Relaxed surfaces of NdNi2Ge2 (I4/mmm)

Miller indices refer to the conventional cell with roughly a = 4.1 Å, c = 9.8 Å. A slab's termination, or an adsorbate's site, needn't be the most stable one. Unless it was free, the lattice is the bulk crystal's, which may come from another functional.

A (001) slab (4 Ge, 2 Nd and 4 Ni atoms), relaxed in RPBE with the first 6 atoms held:
10
Lattice="4.1816 0 0 0 4.1816 0 0 0 24.1994" pbc="T T F"
Ge 0 0 6.6
Ni 2.091 0 7.694
Ni 0 2.091 7.694
Ge 2.091 2.091 8.869
Nd 0 0 10.19
Ge 2.091 2.091 11.51
Ni 2.091 0 12.715
Ni 0 2.091 12.715
Ge 0 0 13.997
Nd 2.091 2.091 14.864

A (001) slab with S added as an adsorbate (8 Ge, 4 Nd, 8 Ni and 1 S atoms), relaxed in RPBE with the first 12 atoms held:
21
Lattice="4.1816 4.1816 0 -4.1816 4.1816 0 0 0 24.1994" pbc="T T F"
Ge 0 0 6.6
Ge 0 4.182 6.6
Ni 0 2.091 7.694
Ni -2.091 4.182 7.694
Ni 2.091 4.182 7.694
Ni 0 6.272 7.694
Ge -2.091 2.091 8.869
Ge 2.091 2.091 8.869
Nd 0 0 10.19
Nd 0 4.182 10.19
Ge -2.091 2.091 11.51
Ge 2.091 2.091 11.51
Ni 0 2.183 12.719
Ni -1.998 4.182 12.719
Ni 1.998 4.182 12.719
Ni 0 6.179 12.719
Ge 0 0 13.669
Ge 0 4.181 14.152
Nd -2.091 2.091 15.028
Nd 2.091 2.091 15.028
S 0 -0.001 16.146
